Relaxed structures from a DFT study of Al on Si's site next to interstitial F in SiC (P63mc); 4H polytype

They can include metastable forms, forms that only their symmetry keeps from distorting, and reference structures, such as a clean host or a free molecule. Many lattices were held, and may come from another functional. Learned potentials proposed many of the starting structures, and made any amorphous part.

A supercell with the defect (1 Al, 48 C, 1 F and 47 Si atoms), relaxed in r2SCAN:
97
Lattice="9.2337 5.3311 0 -9.2337 5.3311 0 0 5.3311 10.0772" pbc="T T T"
F -1.55 2.279 0.939
C 1.525 2.666 1.887
C -6.157 5.334 1.883
C -3.079 5.331 1.881
C 0.003 5.331 1.881
C 3.081 5.334 1.882
C 6.168 5.358 1.89
C -4.617 8.001 1.89
C -1.538 8.006 1.888
C 1.542 8.001 1.89
C 4.634 7.996 1.889
C -0.01 10.689 1.889
C -1.538 2.671 2.339
Si -4.62 4.441 2.514
Si 1.546 4.441 2.513
Si 4.623 4.448 2.51
Si -6.156 7.11 2.511
Si -3.077 7.116 2.512
Si 0.002 7.116 2.512
Si 3.081 7.11 2.512
Si -1.537 9.784 2.525
Si 1.536 9.779 2.51
Si -1.537 4.516 2.573
Si 0.072 1.753 2.656
Si 6.088 7.084 2.66
C -1.537 4.449 4.448
C 1.551 4.432 4.403
C -6.157 7.101 4.404
C -3.074 7.105 4.411
C 0 7.105 4.411
C 3.083 7.101 4.405
C -4.613 9.77 4.406
C -1.537 9.777 4.426
C 1.539 9.77 4.405
C 4.608 9.763 4.403
C 6.126 7.098 4.505
C 0.033 12.43 4.503
Si -3.098 5.325 5.025
Si 0.023 5.325 5.025
Si 3.084 5.328 5.034
Si -4.624 7.991 5.016
Si -1.537 7.996 5.049
Si 1.548 7.991 5.017
Si 3.074 10.659 5.034
Si -7.671 8 5.069
Si 4.596 8 5.07
Si 7.696 7.994 5.082
Si -3.085 10.655 5.056
Si 0.01 10.655 5.055
C 0.033 5.31 6.884
C -4.64 7.988 6.891
C 1.563 7.989 6.891
C 4.606 8.001 6.943
C 6.124 10.641 6.884
C -6.15 10.661 6.923
C -3.082 10.679 6.916
C 0.005 10.68 6.916
C 3.073 10.661 6.923
C 1.551 13.333 6.943
C -1.539 7.992 6.969
C -1.538 13.333 6.952
Si -1.539 6.115 7.47
Si 1.543 6.22 7.545
Si -3.157 8.924 7.51
Si 0.078 8.924 7.511
Si 4.613 11.551 7.545
Si -6.156 8.889 7.568
Si 3.079 8.889 7.568
Si 6.145 8.882 7.569
Si -4.624 11.56 7.566
Si -1.539 11.55 7.562
Si 1.546 11.56 7.565
Si 0.011 14.213 7.57
C -1.538 6.027 9.276
Al -1.539 7.983 9.332
C 1.535 6.223 9.44
C -3.198 8.957 9.354
C 0.12 8.957 9.355
C 4.621 11.554 9.44
C -6.164 8.887 9.462
C 3.086 8.887 9.46
C 6.142 8.87 9.462
C -4.627 11.566 9.457
C -1.538 11.551 9.451
C 1.551 11.567 9.457
C 0.015 14.201 9.462
Si -0.012 5.328 10.04
Si 6.17 10.659 10.041
Si -4.608 8.004 10.057
Si 1.533 8.004 10.056
Si 4.613 7.997 10.075
Si -6.158 10.665 10.067
Si -3.087 10.659 10.05
Si 0.011 10.659 10.051
Si 3.083 10.665 10.067
Si -1.538 13.329 10.07
Si 1.545 13.328 10.075

A supercell with the defect (1 Al, 48 C, 1 F and 47 Si atoms), relaxed in HSE06:
97
Lattice="9.2337 5.3311 0 -9.2337 5.3311 0 0 5.3311 10.0772" pbc="T T T"
F -1.551 2.291 0.95
C 1.525 2.665 1.888
C -6.157 5.334 1.883
C -3.078 5.329 1.881
C 0.002 5.33 1.881
C 3.081 5.334 1.883
C 6.167 5.357 1.89
C -4.617 8.001 1.89
C -1.538 8.005 1.888
C 1.542 8.001 1.89
C 4.634 7.996 1.889
C -0.01 10.688 1.89
C -1.538 2.666 2.331
Si -4.62 4.44 2.514
Si 1.546 4.441 2.513
Si 4.623 4.447 2.509
Si -6.156 7.109 2.511
Si -3.077 7.115 2.511
Si 0.002 7.115 2.512
Si 3.081 7.11 2.512
Si -1.537 9.783 2.525
Si 1.536 9.779 2.509
Si -1.537 4.514 2.577
Si 0.073 1.751 2.659
Si 6.086 7.082 2.663
C -1.537 4.449 4.449
C 1.552 4.432 4.403
C -6.158 7.101 4.403
C -3.074 7.105 4.411
C 0 7.105 4.41
C 3.084 7.101 4.404
C -4.613 9.769 4.405
C -1.537 9.777 4.426
C 1.539 9.77 4.405
C 4.608 9.763 4.404
C 6.126 7.098 4.507
C 0.034 12.431 4.505
Si -3.098 5.325 5.025
Si 0.023 5.325 5.025
Si 3.084 5.328 5.034
Si -4.624 7.99 5.015
Si -1.537 7.995 5.047
Si 1.549 7.99 5.015
Si 3.074 10.659 5.033
Si -7.67 8 5.07
Si 4.596 8 5.071
Si 7.696 7.994 5.082
Si -3.085 10.654 5.055
Si 0.01 10.655 5.055
C 0.034 5.311 6.884
C -4.641 7.988 6.89
C 1.564 7.988 6.89
C 4.606 8.002 6.944
C 6.124 10.641 6.884
C -6.15 10.661 6.924
C -3.081 10.68 6.916
C 0.005 10.68 6.916
C 3.073 10.661 6.923
C 1.551 13.333 6.944
C -1.539 7.992 6.964
C -1.538 13.333 6.953
Si -1.539 6.117 7.468
Si 1.543 6.22 7.545
Si -3.156 8.923 7.506
Si 0.077 8.924 7.507
Si 4.613 11.551 7.545
Si -6.156 8.889 7.568
Si 3.078 8.889 7.568
Si 6.145 8.883 7.57
Si -4.623 11.56 7.566
Si -1.539 11.55 7.562
Si 1.546 11.56 7.565
Si 0.011 14.214 7.57
C -1.538 6.03 9.277
Al -1.539 7.985 9.337
C 1.536 6.223 9.44
C -3.2 8.958 9.351
C 0.122 8.958 9.352
C 4.621 11.554 9.44
C -6.164 8.887 9.462
C 3.087 8.888 9.461
C 6.142 8.871 9.463
C -4.627 11.567 9.457
C -1.538 11.551 9.452
C 1.551 11.567 9.457
C 0.014 14.202 9.462
Si -0.011 5.329 10.041
Si -3.087 10.66 10.05
Si 6.17 10.659 10.041
Si -4.61 8.004 10.057
Si 1.534 8.004 10.056
Si 4.613 7.998 10.075
Si -6.158 10.665 10.067
Si 0.011 10.66 10.05
Si 3.083 10.665 10.067
Si -1.538 13.33 10.069
Si 1.545 13.328 10.075

A supercell with the defect (1 Al, 48 C, 1 F and 47 Si atoms), relaxed in PBEsol:
97
Lattice="9.2337 5.3311 0 -9.2337 5.3311 0 0 5.3311 10.0772" pbc="T T T"
F -1.554 2.228 0.947
C 1.526 2.666 1.886
C -6.158 5.335 1.883
C -3.081 5.333 1.88
C 0.005 5.334 1.88
C 3.082 5.335 1.882
C 6.167 5.36 1.89
C -4.617 8.003 1.891
C -1.538 8.007 1.888
C 1.542 8.003 1.891
C 4.633 7.997 1.889
C -0.01 10.69 1.889
C -1.538 2.669 2.334
Si -4.621 4.441 2.512
Si 1.547 4.442 2.512
Si 4.624 4.45 2.51
Si -6.156 7.11 2.511
Si -3.076 7.118 2.512
Si 0.002 7.117 2.512
Si 3.082 7.111 2.512
Si -1.537 9.785 2.525
Si 1.536 9.781 2.51
Si -1.537 4.516 2.565
Si 0.077 1.753 2.66
Si 6.084 7.085 2.665
C -1.537 4.446 4.443
C 1.553 4.432 4.401
C -6.158 7.101 4.403
C -3.073 7.105 4.41
C -0.001 7.105 4.41
C 3.084 7.101 4.404
C -4.612 9.77 4.405
C -1.537 9.777 4.426
C 1.538 9.77 4.405
C 4.606 9.763 4.401
C 6.124 7.099 4.511
C 0.035 12.431 4.509
Si -3.099 5.324 5.02
Si 0.024 5.324 5.021
Si 3.085 5.328 5.034
Si -4.624 7.99 5.014
Si -1.537 7.996 5.049
Si 1.548 7.99 5.015
Si 3.074 10.659 5.034
Si -7.669 8.001 5.072
Si 4.594 8.001 5.073
Si 7.696 7.994 5.079
Si -3.085 10.654 5.056
Si 0.01 10.654 5.055
C 0.036 5.31 6.881
C -4.641 7.987 6.89
C 1.564 7.988 6.89
C 4.605 8.003 6.946
C 6.121 10.64 6.88
C -6.149 10.661 6.924
C -3.081 10.681 6.918
C 0.004 10.681 6.917
C 3.072 10.661 6.923
C 1.552 13.334 6.946
C -1.539 7.992 6.968
C -1.538 13.335 6.953
Si -1.539 6.116 7.46
Si 1.543 6.221 7.546
Si -3.156 8.924 7.507
Si 0.077 8.924 7.508
Si 4.612 11.551 7.545
Si -6.155 8.89 7.57
Si 3.077 8.89 7.57
Si 6.145 8.884 7.57
Si -4.624 11.56 7.567
Si -1.539 11.552 7.563
Si 1.546 11.561 7.566
Si 0.01 14.215 7.571
C -1.538 6.023 9.271
Al -1.539 7.983 9.33
C 1.536 6.223 9.44
C -3.199 8.958 9.357
C 0.121 8.958 9.358
C 4.621 11.554 9.44
C -6.163 8.887 9.463
C 3.085 8.888 9.462
C 6.141 8.871 9.463
C -4.627 11.567 9.457
C -1.538 11.553 9.453
C 1.551 11.568 9.457
C 0.015 14.202 9.463
Si -0.01 5.328 10.042
Si 6.169 10.659 10.043
Si -4.609 8.002 10.059
Si 1.534 8.003 10.058
Si 4.612 7.998 10.076
Si -6.157 10.665 10.068
Si -3.087 10.662 10.051
Si 0.011 10.663 10.052
Si 3.083 10.665 10.067
Si -1.538 13.332 10.07
Si 1.545 13.328 10.076

A supercell with the defect (1 Al, 48 C, 1 F and 47 Si atoms), relaxed in RPBE:
97
Lattice="9.2337 5.3311 0 -9.2337 5.3311 0 0 5.3311 10.0772" pbc="T T T"
F -1.554 2.247 0.943
C 1.525 2.666 1.886
C -6.158 5.335 1.883
C -3.08 5.332 1.88
C 0.004 5.333 1.88
C 3.082 5.335 1.882
C 6.167 5.359 1.89
C -4.618 8.002 1.891
C -1.538 8.007 1.888
C 1.542 8.002 1.891
C 4.634 7.996 1.888
C -0.009 10.689 1.889
C -1.538 2.673 2.348
Si -4.621 4.441 2.513
Si 1.547 4.441 2.512
Si 4.624 4.449 2.51
Si -6.157 7.11 2.511
Si -3.077 7.117 2.512
Si 0.002 7.117 2.512
Si 3.082 7.11 2.512
Si -1.538 9.784 2.525
Si 1.536 9.78 2.51
Si -1.537 4.52 2.571
Si 0.076 1.752 2.66
Si 6.084 7.084 2.665
C -1.537 4.449 4.447
C 1.553 4.432 4.401
C -6.158 7.1 4.402
C -3.074 7.105 4.41
C 0 7.105 4.41
C 3.084 7.101 4.404
C -4.613 9.77 4.405
C -1.537 9.777 4.426
C 1.538 9.77 4.405
C 4.607 9.763 4.401
C 6.124 7.099 4.511
C 0.035 12.431 4.509
Si -3.1 5.325 5.022
Si 0.025 5.324 5.022
Si 3.084 5.328 5.034
Si -4.624 7.99 5.014
Si -1.537 7.996 5.049
Si 1.549 7.99 5.014
Si 3.074 10.659 5.034
Si -7.669 8.001 5.071
Si 4.594 8.001 5.072
Si 7.696 7.994 5.081
Si -3.085 10.654 5.056
Si 0.01 10.654 5.055
C 0.037 5.31 6.881
C -4.642 7.987 6.889
C 1.564 7.987 6.89
C 4.605 8.003 6.946
C 6.12 10.641 6.881
C -6.149 10.661 6.924
C -3.081 10.682 6.917
C 0.004 10.682 6.917
C 3.072 10.661 6.923
C 1.552 13.334 6.946
C -1.539 7.992 6.967
C -1.538 13.335 6.954
Si -1.539 6.115 7.46
Si 1.544 6.221 7.546
Si -3.159 8.925 7.506
Si 0.079 8.925 7.507
Si 4.612 11.551 7.546
Si -6.155 8.89 7.57
Si 3.077 8.89 7.57
Si 6.145 8.884 7.571
Si -4.624 11.56 7.567
Si -1.539 11.552 7.564
Si 1.546 11.561 7.566
Si 0.011 14.215 7.571
C -1.538 6.021 9.271
Al -1.539 7.983 9.319
C 1.535 6.223 9.44
C -3.2 8.958 9.355
C 0.121 8.958 9.356
C 4.621 11.554 9.44
C -6.163 8.887 9.463
C 3.086 8.888 9.462
C 6.141 8.87 9.464
C -4.627 11.567 9.457
C -1.538 11.552 9.453
C 1.551 11.567 9.457
C 0.015 14.201 9.463
Si -0.01 5.327 10.042
Si 6.168 10.658 10.042
Si -4.609 8.003 10.058
Si 1.534 8.003 10.057
Si 4.612 7.997 10.076
Si -6.157 10.665 10.067
Si -3.086 10.661 10.05
Si 0.011 10.662 10.051
Si 3.083 10.665 10.067
Si -1.538 13.331 10.07
Si 1.546 13.328 10.076
